Relaxed structures from a DFT study of these cases:
- MoCl5 adsorbed on a full inhibitor layer of hexanethiol (bound by HexSH + OH* → C6H13S* + H2O; 4.5 per nm²) on amorphous Al2O3 with 7.2 OH per nm²
- the reaction [C6H13S]* + MoCl5 → Cl* + [C6H13S]MoCl4 at a full inhibitor layer of hexanethiol (bound by HexSH + OH* → C6H13S* + H2O; 4.5 per nm²) on amorphous Al2O3 with 7.2 OH per nm²
- the reaction MoCl5 → MoCl4* + Cl* at a full inhibitor layer of hexanethiol (bound by HexSH + OH* → C6H13S* + H2O; 4.5 per nm²) on amorphous Al2O3 with 7.2 OH per nm²
- the reaction O-H* + MoCl5 → O-MoCl4* + HCl at a full inhibitor layer of hexanethiol (bound by HexSH + OH* → C6H13S* + H2O; 4.5 per nm²) on amorphous Al2O3 with 7.2 OH per nm²
- MoCl5 adsorbed on a full inhibitor layer of hexanethiol (bound by HexSH + OH* → C6H13S* + H2O; 4.5 per nm²), less one molecule per cell, on amorphous Al2O3 with 7.2 OH per nm²
- the reaction [C6H13S]* + MoCl5 → Cl* + [C6H13S]MoCl4 at a full inhibitor layer of hexanethiol (bound by HexSH + OH* → C6H13S* + H2O; 4.5 per nm²), less one molecule per cell, on amorphous Al2O3 with 7.2 OH per nm²
- the reaction MoCl5 → MoCl4* + Cl* at a full inhibitor layer of hexanethiol (bound by HexSH + OH* → C6H13S* + H2O; 4.5 per nm²), less one molecule per cell, on amorphous Al2O3 with 7.2 OH per nm²
- the reaction O-H* + MoCl5 → O-MoCl4* + HCl at a full inhibitor layer of hexanethiol (bound by HexSH + OH* → C6H13S* + H2O; 4.5 per nm²), less one molecule per cell, on amorphous Al2O3 with 7.2 OH per nm²

They can include metastable forms and reference structures, such as a clean host or a free molecule. Learned potentials proposed many of the starting structures, and made any amorphous part.

A slab (Al36C24H62O57S4), relaxed in r2SCAN+rVV10 with the first 52 atoms held:
183
Lattice="10.3634 0 0 -0.0736 10.699 0 0 0 32.5" pbc="T T F"
H 0.559 4.656 6
H 9.607 0.713 6.199
H 5.632 10.403 6.731
O 0.467 5.129 6.829
O 9.748 10.666 6.761
H 9.216 6.821 7.071
O 5.081 10.394 7.52
H 5.85 3.325 7.611
H 1.074 0.032 7.696
O 8.667 6.339 7.703
O 9.895 2.857 7.856
O 7.309 9.059 7.923
O 7.394 1.112 8.008
O 5.21 2.731 8.013
O 2.407 3.369 8.13
Al 9.449 4.684 8.081
Al 1.776 5.05 8.104
O 2.843 6.349 8.106
Al 8.641 10.293 8.097
O 1.708 0.529 8.281
Al 1.059 2.227 8.485
Al 5.694 1.061 8.626
O 7.882 4.029 8.639
O 9.609 8.793 8.656
Al 8.473 2.212 8.85
Al 5.698 9.097 8.78
Al 8.071 7.672 8.858
O 3.776 9.044 9.201
Al 3.864 3.176 9.336
O 0.419 4.942 9.326
O 9.387 0.712 9.424
Al 3.141 7.388 9.432
O 4.031 1.361 9.509
O 6.329 7.542 9.528
Al 2.936 10.63 9.5
O 5.972 10.427 9.972
Al 6.879 4.149 10.114
O 0.801 2.328 10.245
O 5.134 4.168 10.174
Al 10.305 8.272 10.16
O 1.593 7.613 10.329
O 9.011 7.104 10.36
O 7.605 2.534 10.503
O 2.728 4.054 10.619
Al 0.226 0.58 10.739
O 4.096 6.629 10.674
Al 0.954 4.024 10.781
O 1.936 10.629 10.955
O 7.274 5.504 11.122
Al 5.875 6.843 11.183
O 9.971 9.604 11.252
Al 4.009 4.947 11.604
Al 5.896 10.116 11.647
Al 8.896 5.926 11.696
O 10.028 4.503 11.919
Al 1.968 7.219 12.04
Al 8.056 1.869 12.085
O 6.43 8.483 12.185
O 9.749 1.288 12.253
O 6.848 0.66 12.537
O 2.459 5.62 12.554
O 5.219 5.992 12.644
O 4.433 10.518 12.627
O 4.546 3.574 12.743
O 0.289 7.417 12.652
Al 2.575 10.395 12.687
Al 10.092 9.087 12.894
O 2.751 8.511 12.97
O 7.725 3.186 13.201
O 2.34 1.397 13.356
O 8.606 5.943 13.445
O 0.901 10.173 13.556
Al 0.421 1.167 13.757
Al 3.536 2.592 13.821
Al 6.063 3.473 13.763
Al 9.478 4.34 13.791
Al 7.066 8.518 13.923
Al 5.592 0.422 13.97
O 8.841 8.584 14.003
O 0.242 2.892 14.329
Al 2.201 5.293 14.289
Al 5.145 6.229 14.366
Al 9.806 6.941 14.444
O 5.153 2.017 14.5
O 0.49 5.478 14.513
H 1.178 3.237 14.618
Al 2.686 8.181 14.732
O 6.764 10.127 14.749
O 2.605 3.698 14.767
O 6.052 4.788 14.939
O 3.39 6.54 14.88
O 6.194 7.449 14.907
O 9.541 0.837 15.097
O 0.955 7.989 15.286
O 8.686 4.057 15.438
H 0.611 8.8 15.683
S 3.842 9.864 15.658
Al 8.134 0.019 15.806
Al 7.525 5.308 15.918
Al 9.329 2.497 15.952
O 8.767 6.65 15.951
H 2.832 1.252 16.196
O 7.718 1.659 16.437
H 8.52 7.455 16.469
H 1.715 10.596 16.592
C 2.815 0.261 16.656
H 0.728 4.739 16.703
H 7.164 1.94 17.172
S 8.218 9.261 17.469
H 5.399 0.318 17.648
H 2.958 3.982 17.616
S 0.305 2.58 17.722
C 0.831 4.351 17.714
H 4.707 1.937 17.797
S 6.613 5.107 17.922
H 0.207 8.906 17.892
C 3.3 0.336 18.093
H 2.494 5.6 18.118
H 10.15 10.622 18.084
C 4.695 0.927 18.231
C 2.247 4.537 18.239
H 0.129 4.899 18.347
C 9.826 9.6 18.298
H 8.661 6.265 18.513
H 3.201 10.035 18.541
H 2.577 0.956 18.635
C 7.818 5.866 19.082
H 7.265 0.811 19.203
H 6.691 2.476 19.332
H 4.15 6.472 19.413
H 7.318 6.717 19.55
H 8.8 4.037 19.631
C 5.182 0.982 19.673
C 2.39 4.145 19.706
C 6.618 1.479 19.785
H 2.284 3.058 19.801
C 9.703 9.388 19.798
H 4.549 4.151 19.883
H 9.277 8.397 19.99
H 1.4 8.807 20.043
C 8.312 4.883 20.129
H 5.036 10.679 20.116
H 8.999 10.118 20.207
H 4.522 1.63 20.262
H 1.546 4.576 20.256
H 1.092 10.517 20.303
C 3.681 4.601 20.379
C 3.858 6.119 20.406
H 10.09 6.022 20.542
C 0.69 9.516 20.492
H 2.894 6.591 20.638
H 7.459 4.464 20.673
C 9.281 5.537 21.107
C 7.121 1.538 21.22
H 5.855 6.068 21.246
H 8.154 1.888 21.267
H 3.682 4.226 21.411
C 4.898 6.564 21.426
H 5.07 7.643 21.387
H 10.322 3.709 21.532
H 2.893 0.32 21.643
H 7.077 0.552 21.691
H 8.773 6.341 21.654
H 6.511 2.218 21.822
C 0.607 9.251 21.991
C 9.893 4.549 22.093
H 0.166 8.261 22.148
H 2.637 8.588 22.248
H 1.342 5.676 22.336
H 4.584 6.31 22.442
H 10.28 9.972 22.446
C 2.669 0.005 22.664
H 9.103 4.119 22.721
C 1.957 9.32 22.701
C 0.606 5.17 22.974
H 2.003 0.752 23.103
H 3.608 0.025 23.221
H 1.801 3.385 23.233
H 0.159 5.953 23.598
H 1.827 9.01 23.742
C 1.316 4.147 23.849
H 0.611 3.637 24.51
H 2.084 4.61 24.472

A slab (Al36C24H62O57S4), relaxed in r2SCAN+rVV10 with the first 52 atoms held:
183
Lattice="10.3634 0 0 -0.0736 10.699 0 0 0 32.5" pbc="T T F"
H 0.559 4.656 6
H 9.607 0.713 6.199
H 5.632 10.403 6.731
O 0.467 5.129 6.829
O 9.748 10.666 6.761
H 9.216 6.821 7.071
O 5.081 10.394 7.52
H 5.85 3.325 7.611
H 1.074 0.032 7.696
O 8.667 6.339 7.703
O 9.895 2.857 7.856
O 7.309 9.059 7.923
O 7.394 1.112 8.008
O 5.21 2.731 8.013
O 2.407 3.369 8.13
Al 9.449 4.684 8.081
Al 1.776 5.05 8.104
O 2.843 6.349 8.106
Al 8.641 10.293 8.097
O 1.708 0.529 8.281
Al 1.059 2.227 8.485
Al 5.694 1.061 8.626
O 7.882 4.029 8.639
O 9.609 8.793 8.656
Al 8.473 2.212 8.85
Al 5.698 9.097 8.78
Al 8.071 7.672 8.858
O 3.776 9.044 9.201
Al 3.864 3.176 9.336
O 0.419 4.942 9.326
O 9.387 0.712 9.424
Al 3.141 7.388 9.432
O 4.031 1.361 9.509
O 6.329 7.542 9.528
Al 2.936 10.63 9.5
O 5.972 10.427 9.972
Al 6.879 4.149 10.114
O 0.801 2.328 10.245
O 5.134 4.168 10.174
Al 10.305 8.272 10.16
O 1.593 7.613 10.329
O 9.011 7.104 10.36
O 7.605 2.534 10.503
O 2.728 4.054 10.619
Al 0.226 0.58 10.739
O 4.096 6.629 10.674
Al 0.954 4.024 10.781
O 1.936 10.629 10.955
O 7.274 5.504 11.122
Al 5.875 6.843 11.183
O 9.971 9.604 11.252
Al 4.009 4.947 11.604
Al 8.892 5.932 11.697
Al 5.905 10.103 11.651
O 10.033 4.52 11.922
Al 1.977 7.221 12.038
Al 8.054 1.859 12.086
O 9.75 1.287 12.247
O 6.43 8.465 12.213
O 6.864 0.632 12.554
O 2.47 5.625 12.56
O 5.216 6.001 12.64
O 4.435 10.513 12.612
O 4.543 3.567 12.735
O 0.304 7.431 12.653
Al 2.577 10.408 12.682
Al 10.105 9.1 12.892
O 2.763 8.52 12.955
O 7.715 3.171 13.194
O 2.331 1.407 13.348
O 8.624 5.98 13.45
O 0.905 10.186 13.567
Al 0.407 1.182 13.759
Al 3.531 2.594 13.818
Al 6.058 3.429 13.764
Al 9.498 4.378 13.798
Al 7.105 8.47 13.939
Al 5.587 0.388 13.976
O 8.87 8.607 14.014
O 0.227 2.915 14.314
Al 2.224 5.295 14.297
Al 5.157 6.18 14.362
O 5.136 1.984 14.484
O 0.517 5.497 14.52
Al 9.854 6.969 14.45
H 1.15 3.248 14.633
Al 2.718 8.187 14.711
O 2.617 3.702 14.778
O 6.742 10.058 14.764
O 6.009 4.731 14.927
O 3.427 6.553 14.876
O 6.39 7.251 14.92
O 9.501 0.865 15.078
O 0.999 8.015 15.264
O 8.652 4.143 15.406
H 0.665 8.866 15.577
S 3.863 9.873 15.639
Al 8.114 0.026 15.801
Al 7.484 5.485 15.801
Al 9.226 2.55 15.911
O 8.86 6.715 15.978
H 2.881 1.28 16.142
O 7.607 1.691 16.316
H 8.588 7.521 16.476
H 1.716 10.645 16.47
C 2.816 0.288 16.593
H 0.532 4.827 16.84
H 7.023 1.995 17.02
H 0.209 8.667 17.496
S 8.279 9.366 17.547
H 5.347 0.404 17.635
S 0.189 2.578 17.681
H 0.092 10.437 17.695
H 4.6 1.994 17.83
H 2.751 4.065 17.765
C 0.619 4.367 17.824
S 6.562 5.207 17.813
C 3.24 0.345 18.048
C 10.06 9.474 18.023
C 4.616 0.97 18.231
C 2.01 4.558 18.405
H 2.24 5.632 18.372
H 10.234 4.83 18.471
H 3.151 10.036 18.478
H 2.487 0.941 18.577
H 8.585 6.324 18.552
C 7.65 6.033 19.035
H 7.19 1.073 19.253
H 6.426 2.652 19.391
H 7.152 6.953 19.352
C -0.057 9.307 19.516
H 1.013 9.085 19.621
C 5.085 0.996 19.677
H 0.001 0.734 19.819
C 6.454 1.648 19.83
H 4.29 3.984 19.838
C 2.143 4.072 19.843
H 1.982 2.987 19.881
H 8.461 4.245 19.917
H 9.775 8.423 19.885
H 5.044 10.671 20.068
C 7.928 5.148 20.239
H 4.351 1.537 20.286
H 1.334 4.518 20.436
H 3.645 5.496 20.427
C 9.983 10.532 20.362
C 3.495 4.409 20.461
H 8.902 10.62 20.505
H 6.976 4.806 20.662
H 9.696 6.192 20.899
C 6.91 1.741 21.279
C 8.725 5.883 21.31
H 7.891 2.213 21.356
H 1.407 10.345 21.531
H 8.2 6.81 21.575
H 6.978 0.75 21.736
C 0.334 10.499 21.708
H 0.505 1.934 21.905
H 6.207 2.33 21.872
H 3.559 2.836 21.935
C 3.657 3.928 21.902
H 4.676 4.152 22.235
H 9.551 4.173 22.328
H -0.002 9.634 22.294
C 0.23 1.073 22.527
C 8.953 5.062 22.571
H 1.639 4.247 22.652
H 9.536 1.205 22.779
H 2.704 5.641 22.832
C 2.664 4.549 22.876
H 7.99 4.684 22.938
H 0.226 6.248 23.303
H 2.133 0.981 23.562
C 9.639 5.852 23.679
C 1.069 1.068 23.798
H 2.874 4.248 23.904
H 9.024 6.725 23.926
H 0.803 0.225 24.439
H 0.932 1.983 24.377
H 0.153 4.162 24.709
C 9.885 5.025 24.932
H 8.946 4.648 25.342
H 0.018 5.607 25.71

A slab (Al36C24Cl5H62MoO57S4, net moment 1 μB), relaxed in r2SCAN+rVV10 with the first 52 atoms held:
189
Lattice="10.3634 0 0 -0.0736 10.699 0 0 0 32.5" pbc="T T F"
H 0.559 4.656 6
H 9.607 0.713 6.199
H 5.632 10.403 6.731
O 0.467 5.129 6.829
O 9.748 10.666 6.761
H 9.216 6.821 7.071
O 5.081 10.394 7.52
H 5.85 3.325 7.611
H 1.074 0.032 7.696
O 8.667 6.339 7.703
O 9.895 2.857 7.856
O 7.309 9.059 7.923
O 7.394 1.112 8.008
O 5.21 2.731 8.013
O 2.407 3.369 8.13
Al 9.449 4.684 8.081
Al 1.776 5.05 8.104
O 2.843 6.349 8.106
Al 8.641 10.293 8.097
O 1.708 0.529 8.281
Al 1.059 2.227 8.485
Al 5.694 1.061 8.626
O 7.882 4.029 8.639
O 9.609 8.793 8.656
Al 8.473 2.212 8.85
Al 5.698 9.097 8.78
Al 8.071 7.672 8.858
O 3.776 9.044 9.201
Al 3.864 3.176 9.336
O 0.419 4.942 9.326
O 9.387 0.712 9.424
Al 3.141 7.388 9.432
O 4.031 1.361 9.509
O 6.329 7.542 9.528
Al 2.936 10.63 9.5
O 5.972 10.427 9.972
Al 6.879 4.149 10.114
O 0.801 2.328 10.245
O 5.134 4.168 10.174
Al 10.305 8.272 10.16
O 1.593 7.613 10.329
O 9.011 7.104 10.36
O 7.605 2.534 10.503
O 2.728 4.054 10.619
Al 0.226 0.58 10.739
O 4.096 6.629 10.674
Al 0.954 4.024 10.781
O 1.936 10.629 10.955
O 7.274 5.504 11.122
Al 5.875 6.843 11.183
O 9.971 9.604 11.252
Al 4.009 4.947 11.604
Al 8.944 5.933 11.683
Al 5.811 10.123 11.663
O 9.995 4.446 11.892
Al 8.024 1.76 12.029
Al 1.958 7.282 12.095
O 9.721 1.28 12.223
O 6.387 8.49 12.227
O 6.819 0.619 12.554
O 2.466 5.672 12.633
O 5.301 5.932 12.605
O 0.183 7.346 12.608
Al 2.532 10.294 12.704
O 4.403 10.581 12.678
O 4.501 3.602 12.777
O 2.783 8.558 12.841
Al 10.064 9.044 12.894
O 7.683 3.103 13.16
O 2.305 1.38 13.377
O 8.648 5.753 13.456
Al 9.218 4.026 13.615
O 0.838 10.146 13.554
Al 0.423 1.163 13.722
Al 6.035 3.447 13.736
Al 3.489 2.578 13.804
O 8.765 8.476 13.996
Al 6.979 8.623 13.964
Al 5.522 0.409 14.065
O 0.162 2.902 14.238
Al 5.287 6.152 14.284
Al 2.265 5.555 14.399
Al 9.62 6.854 14.435
O 5.142 2.067 14.503
H 1.522 3.413 14.635
O 2.478 3.784 14.676
O 6.821 10.206 14.803
O 6.21 4.785 14.902
O 5.815 7.693 14.919
O 0.819 6.301 15.002
O 3.714 6.353 15.022
O 9.562 0.809 15.062
O 8.768 4.001 15.426
S 3.884 10.212 15.717
Al 9.524 2.464 15.848
Al 8.198 0.064 15.883
O 8.483 6.615 15.909
Al 4.063 7.911 15.879
Al 7.577 5.077 16.068
H 1.629 7.297 16.125
O 7.947 1.696 16.601
H 8.472 7.321 16.597
O 2.343 7.707 16.695
H 4.811 2.176 16.945
H 7.375 2.138 17.246
C 4.678 0.057 17.338
H 5.678 10.549 17.318
S 0.699 2.387 17.499
S 8.18 9.229 17.462
H 3.285 1.657 17.645
C 4.367 1.5 17.682
Cl 2.762 4.887 17.703
S 6.684 4.481 17.977
Cl 4.852 7.494 17.961
H 4.162 10.094 18.077
Mo 2.404 6.991 18.572
H 9.143 0.393 18.703
H 10.055 4.196 18.683
Cl 0.122 6.823 18.666
C 10.195 3.143 18.919
C 9.009 10.019 18.896
H 9.205 2.687 19.014
H 10.028 9.635 18.955
H 5.968 1.744 19.126
C 4.877 1.877 19.076
H 7.199 6.527 19.14
H 4.71 2.951 19.2
C 7.356 5.47 19.369
H 8.425 5.293 19.463
Cl 2.323 9.11 19.464
H 7.176 9.988 20.02
H 3.143 1.169 20.131
H 1.648 3.336 20.052
H 4.515 0.085 20.244
C 4.233 1.144 20.243
C 0.621 2.985 20.205
C 8.231 9.728 20.167
H 8.26 8.65 20.363
H 0.681 1.924 20.473
H 5.562 5.147 20.515
C 6.646 5.081 20.653
Cl 2.863 6.1 20.672
H 6.867 4.031 20.883
H 0.023 4.852 21.068
H 8.731 0.864 21.201
C -0.027 3.787 21.326
H 9.269 3.536 21.39
C 8.779 10.486 21.371
H 9.858 10.306 21.463
C 4.615 1.759 21.584
H 4.322 2.816 21.59
H 6.741 6.997 21.623
H 5.708 1.749 21.686
C 7.072 5.969 21.816
H 8.168 6.002 21.875
H 7 10.147 22.536
H 1.702 3.743 22.603
H 2.888 1.061 22.688
C 0.622 3.569 22.684
C 8.088 10.07 22.666
C 3.979 1.038 22.763
H 8.3 9.01 22.843
H 4.209 10.687 22.792
H 8.327 2.167 23.002
H 0.499 2.52 22.984
H 5.418 5.45 23.091
C 6.512 5.499 23.151
H 6.853 4.474 23.345
H 0.221 5.522 23.473
H 4.255 1.495 23.716
H 9.315 4.353 23.781
C 0.041 4.479 23.758
C 8.578 0.189 23.886
H 9.672 0.223 23.939
H 6.921 1.584 23.891
C 8.013 1.605 23.885
H 6.543 7.408 24.133
C 6.919 6.395 24.314
H 8.011 6.475 24.338
H 8.342 2.167 24.761
H 8.172 10.374 24.792
C 0.617 4.21 25.139
H 1.699 4.358 25.146
H 0.426 3.179 25.448
H 5.322 5.818 25.66
C 6.412 5.885 25.655
H 0.184 4.87 25.892
H 6.805 4.888 25.864
H 6.71 6.538 26.476

A slab (Al36C24Cl5H62MoO57S4, net moment 1 μB), relaxed in r2SCAN+rVV10 with the first 52 atoms held:
189
Lattice="10.3634 0 0 -0.0736 10.699 0 0 0 32.5" pbc="T T F"
H 0.559 4.656 6
H 9.607 0.713 6.199
H 5.632 10.403 6.731
O 0.467 5.129 6.829
O 9.748 10.666 6.761
H 9.216 6.821 7.071
O 5.081 10.394 7.52
H 5.85 3.325 7.611
H 1.074 0.032 7.696
O 8.667 6.339 7.703
O 9.895 2.857 7.856
O 7.309 9.059 7.923
O 7.394 1.112 8.008
O 5.21 2.731 8.013
O 2.407 3.369 8.13
Al 9.449 4.684 8.081
Al 1.776 5.05 8.104
O 2.843 6.349 8.106
Al 8.641 10.293 8.097
O 1.708 0.529 8.281
Al 1.059 2.227 8.485
Al 5.694 1.061 8.626
O 7.882 4.029 8.639
O 9.609 8.793 8.656
Al 8.473 2.212 8.85
Al 5.698 9.097 8.78
Al 8.071 7.672 8.858
O 3.776 9.044 9.201
Al 3.864 3.176 9.336
O 0.419 4.942 9.326
O 9.387 0.712 9.424
Al 3.141 7.388 9.432
O 4.031 1.361 9.509
O 6.329 7.542 9.528
Al 2.936 10.63 9.5
O 5.972 10.427 9.972
Al 6.879 4.149 10.114
O 0.801 2.328 10.245
O 5.134 4.168 10.174
Al 10.305 8.272 10.16
O 1.593 7.613 10.329
O 9.011 7.104 10.36
O 7.605 2.534 10.503
O 2.728 4.054 10.619
Al 0.226 0.58 10.739
O 4.096 6.629 10.674
Al 0.954 4.024 10.781
O 1.936 10.629 10.955
O 7.274 5.504 11.122
Al 5.875 6.843 11.183
O 9.971 9.604 11.252
Al 4.009 4.947 11.604
Al 8.945 5.928 11.682
Al 5.81 10.121 11.662
O 9.995 4.439 11.892
Al 8.024 1.758 12.027
Al 1.957 7.284 12.095
O 9.722 1.285 12.229
O 6.386 8.491 12.229
O 6.825 0.61 12.555
O 2.467 5.673 12.631
O 5.303 5.929 12.604
O 0.182 7.345 12.606
Al 2.53 10.299 12.706
O 4.405 10.583 12.679
O 4.495 3.602 12.773
O 2.779 8.562 12.843
Al 10.066 9.043 12.895
O 7.674 3.104 13.149
O 2.301 1.386 13.377
O 8.648 5.743 13.453
Al 9.211 4.016 13.619
O 0.834 10.151 13.558
Al 0.422 1.169 13.731
Al 6.03 3.455 13.727
Al 3.488 2.58 13.806
O 8.767 8.473 13.997
Al 6.983 8.632 13.966
Al 5.533 0.415 14.062
O 0.167 2.912 14.258
Al 5.286 6.162 14.28
Al 2.266 5.558 14.396
Al 9.616 6.846 14.432
O 5.147 2.072 14.495
H 1.522 3.421 14.636
O 2.482 3.788 14.684
O 6.831 10.214 14.818
O 6.191 4.786 14.905
O 5.811 7.705 14.914
O 0.816 6.296 14.996
O 3.712 6.368 15.011
O 9.568 0.821 15.083
O 8.723 3.965 15.423
S 3.878 10.232 15.692
Al 8.213 0.059 15.903
Al 9.536 2.471 15.882
O 8.471 6.588 15.892
Al 4.06 7.934 15.859
Al 7.555 5.062 16.067
H 1.628 7.309 16.118
H 8.474 7.291 16.586
O 7.975 1.669 16.668
O 2.355 7.706 16.677
H 4.91 2.211 16.899
C 4.598 0.115 17.331
H 7.413 2.07 17.343
H 3.275 1.797 17.395
S 8.239 9.156 17.417
H 5.586 10.556 17.389
C 4.331 1.588 17.587
S 0.678 2.54 17.562
Cl 3.014 4.901 17.713
S 6.702 4.555 18.033
Cl 4.86 7.613 17.963
H 3.996 10.208 18.064
Cl 0.232 6.43 18.511
Mo 2.459 6.957 18.543
H 9.79 10.508 18.7
H 9.364 3.784 18.755
H 7.247 6.757 18.846
C 4.652 1.992 19.029
C 9.978 2.917 19.002
C 8.991 9.807 18.954
H 4.458 3.065 19.115
H 5.725 1.873 19.228
H 9.298 2.075 19.156
C 7.364 5.751 19.256
H 7.625 0.643 19.373
H 8.425 5.567 19.399
H 9.458 8.942 19.43
Cl 2.124 9.074 19.391
H 2.818 1.14 19.765
C 7.935 10.43 19.848
H 7.077 9.751 19.922
H 1.261 3.857 20.021
C 3.856 1.259 20.1
H 4.245 0.243 20.241
C 0.44 3.172 20.252
H 5.553 5.656 20.421
H 0.896 2.233 20.586
C 6.634 5.629 20.58
Cl 2.865 6.187 20.7
H 6.864 4.658 21.036
H 9.602 4.761 21.042
H 6.733 7.716 21.073
C 8.52 0.058 21.244
H 9.433 0.665 21.18
H 3.357 2.95 21.326
C 3.869 1.987 21.439
C 9.941 3.767 21.359
H 9.035 3.161 21.49
C 7.049 6.761 21.514
H 7.219 1.738 21.559
H 8.145 6.802 21.578
H 4.902 2.226 21.714
H 8.73 9.829 21.755
H 6.545 0.21 22.084
C 7.473 0.798 22.066
H 2.187 0.914 22.296
C 3.219 1.174 22.55
H 1.23 4.45 22.553
H 3.757 0.235 22.711
C 0.295 3.895 22.695
H 5.374 6.578 22.851
C 6.467 6.639 22.915
H 0.58 2.899 23.056
H 9.561 5.605 23.388
H 6.804 5.698 23.366
H 6.511 8.738 23.368
C 7.91 1.099 23.493
H 3.203 1.72 23.496
H 8.85 1.661 23.471
C 9.805 4.597 23.745
H 6.633 2.83 23.772
H 8.848 4.071 23.841
C 6.864 7.801 23.816
H 7.958 7.872 23.848
H 8.131 0.158 24.009
H 5.921 1.319 24.33
C 6.857 1.88 24.267
H 1.069 5.213 25.036
C 0.117 4.681 25.106
H 5.226 7.622 25.224
C 6.317 7.67 25.231
H 7.184 2.104 25.284
H 0.324 3.684 25.501
H 6.684 6.757 25.706
H 9.858 5.205 25.833
H 6.611 8.514 25.857

A slab (Al36C24H62O57S4), relaxed in r2SCAN+rVV10 with the first 52 atoms held:
183
Lattice="10.3634 0 0 -0.0736 10.699 0 0 0 32.5" pbc="T T F"
H 0.559 4.656 6
H 9.607 0.713 6.199
H 5.632 10.403 6.731
O 0.467 5.129 6.829
O 9.748 10.666 6.761
H 9.216 6.821 7.071
O 5.081 10.394 7.52
H 5.85 3.325 7.611
H 1.074 0.032 7.696
O 8.667 6.339 7.703
O 9.895 2.857 7.856
O 7.309 9.059 7.923
O 7.394 1.112 8.008
O 5.21 2.731 8.013
O 2.407 3.369 8.13
Al 9.449 4.684 8.081
Al 1.776 5.05 8.104
O 2.843 6.349 8.106
Al 8.641 10.293 8.097
O 1.708 0.529 8.281
Al 1.059 2.227 8.485
Al 5.694 1.061 8.626
O 7.882 4.029 8.639
O 9.609 8.793 8.656
Al 8.473 2.212 8.85
Al 5.698 9.097 8.78
Al 8.071 7.672 8.858
O 3.776 9.044 9.201
Al 3.864 3.176 9.336
O 0.419 4.942 9.326
O 9.387 0.712 9.424
Al 3.141 7.388 9.432
O 4.031 1.361 9.509
O 6.329 7.542 9.528
Al 2.936 10.63 9.5
O 5.972 10.427 9.972
Al 6.879 4.149 10.114
O 0.801 2.328 10.245
O 5.134 4.168 10.174
Al 10.305 8.272 10.16
O 1.593 7.613 10.329
O 9.011 7.104 10.36
O 7.605 2.534 10.503
O 2.728 4.054 10.619
Al 0.226 0.58 10.739
O 4.096 6.629 10.674
Al 0.954 4.024 10.781
O 1.936 10.629 10.955
O 7.274 5.504 11.122
Al 5.875 6.843 11.183
O 9.971 9.604 11.252
Al 4.009 4.947 11.604
Al 8.89 5.932 11.697
Al 5.898 10.119 11.654
O 10.049 4.553 11.901
Al 8.056 1.876 12.091
Al 1.981 7.23 12.052
O 9.73 1.261 12.212
O 6.43 8.495 12.21
O 6.871 0.635 12.556
O 2.473 5.615 12.585
O 5.232 6 12.651
O 0.323 7.452 12.685
Al 2.582 10.424 12.657
O 4.442 10.549 12.654
O 4.496 3.625 12.814
Al 10.112 9.126 12.904
O 2.787 8.526 12.973
O 7.667 3.198 13.171
O 2.371 1.447 13.336
O 8.648 5.966 13.45
O 0.944 10.221 13.502
Al 0.451 1.239 13.693
Al 6.065 3.522 13.776
Al 9.562 4.37 13.784
Al 3.578 2.559 13.868
Al 5.642 0.431 13.99
Al 7.085 8.566 13.955
O 8.858 8.613 14.011
O 0.128 2.905 14.163
Al 2.209 5.303 14.312
Al 5.175 6.266 14.372
O 5.202 2.035 14.511
Al 9.831 6.974 14.452
O 0.53 5.514 14.573
Al 2.716 8.193 14.73
O 6.813 10.179 14.835
O 3.41 6.545 14.9
O 6.174 7.518 14.935
O 2.781 3.739 14.959
O 6.08 4.832 14.967
O 9.669 0.79 15.077
O 0.982 8.02 15.294
O 8.732 4.094 15.433
S 3.661 10.039 15.606
Al 9.534 2.542 15.728
H 2.163 3.368 15.681
H 0.666 8.829 15.72
Al 8.253 0.084 15.827
Al 7.57 5.289 15.953
O 8.763 6.676 15.958
O 7.977 1.743 16.482
H 8.633 7.455 16.539
H 7.398 2.178 17.114
H 5.22 8.998 17.114
H 5.696 0.731 17.163
S 0.897 2.669 17.208
H 0.421 5.046 17.308
C 4.394 9.698 17.255
S 8.459 9.351 17.491
C 4.942 0.322 17.84
H 4.114 1.04 17.844
H 0.235 10.476 17.82
H 3.623 9.234 17.871
S 6.809 4.95 18.034
C 0.548 4.26 18.057
H 2.6 4.747 18.495
C 9.852 10.033 18.484
H 9.957 4.148 18.581
H 8.779 6.247 18.625
H 7.308 7.207 18.642
C 7.734 6.25 18.944
H 9.059 1.228 18.978
C 1.66 4.586 19.037
H -0.06 9.169 18.979
C 5.515 0.175 19.249
H 1.217 6.688 19.277
H 6.048 9.963 19.303
H 6.205 1.005 19.439
C 9.459 0.356 19.507
H 1.827 3.718 19.685
H 1.081 1.117 19.828
C 1.336 5.795 19.905
H 3.619 10.106 20.136
H 8.564 10.633 20.095
C 4.454 0.169 20.342
H 3.928 1.132 20.332
C 0.222 0.803 20.431
H 0.364 5.634 20.39
C 7.664 6.145 20.457
H 3.349 6.29 20.501
H 9.882 2.812 20.707
H 9.268 7.566 20.673
H 7.669 8.275 20.721
H 8.206 5.258 20.805
H 6.623 6.024 20.778
C 2.39 6.045 20.976
H 0.482 10.654 21.044
C 8.255 7.414 21.069
C 10.157 1.954 21.334
H 1.887 8.089 21.437
H 2.558 5.111 21.528
C 4.964 10.625 21.729
H 1.793 2.596 21.79
H 5.377 9.61 21.772
H 5.885 0.604 21.887
H 9.246 1.674 21.879
C 2.008 7.135 21.967
C 0.864 2.378 22.33
H 1.025 6.899 22.393
H 0.244 4.446 22.51
C 8.314 7.436 22.589
H 4.007 7.565 22.692
H 9.874 8.91 22.678
H 3.051 10.208 22.657
C 4.01 0.124 22.834
H 8.257 9.575 22.773
H 3.682 1.165 22.873
H 8.922 6.597 22.949
H 1.094 1.535 22.992
H 7.308 7.282 23.002
C 3.027 7.285 23.088
C 8.885 8.746 23.122
C 0.45 3.588 23.156
H 3.146 6.341 23.625
H 9.904 3.379 23.725
H 2.729 8.046 23.811
H 4.335 10.559 23.815
H 1.227 3.884 23.864
C 8.994 8.783 24.639
H 9.659 7.996 25.003
H 9.388 9.739 24.991
H 8.018 8.633 25.107
